Relaxed surfaces of NbKO2 (P-6m2)

Miller indices refer to the conventional cell with roughly a = 3.0 Å, c = 6.5 Å. A slab's termination, or an adsorbate's site, needn't be the most stable one. Unless it was free, the lattice is the bulk crystal's, which may come from another functional.

A (0001) slab (4 K, 4 Nb and 8 O atoms), relaxed in r2SCAN:
16
Lattice="3.0086 0 0 0 5.211 0 0 0 28.4327" pbc="T T F"
K 1.504 0.855 7.912
O 0 1.731 9.745
O 1.504 4.355 9.771
Nb 1.504 2.612 10.988
Nb 0 5.202 11.008
O 0 1.745 12.273
O 1.504 4.34 12.284
K 1.504 0.872 14.21
K 0 3.477 14.223
O 0 1.735 16.149
O 1.504 4.35 16.16
Nb 0 0.006 17.444
Nb 1.504 2.597 17.425
O 0 1.749 18.662
O 1.504 4.337 18.687
K 0 3.46 20.521

A (0001) slab (2 K, 2 Nb and 4 O atoms), relaxed in r2SCAN with the first 3 atoms held:
8
Lattice="3.0086 0 0 -1.5043 2.6055 0 0 0 26.4968" pbc="T T F"
K 1.504 0.868 12.28
O 0 1.737 14.216
Nb 0 0 15.499
O 0 1.737 7.966
Nb 0 0 9.085
O 0 1.737 10.4
O 0 1.737 16.795
K 1.504 0.868 18.665
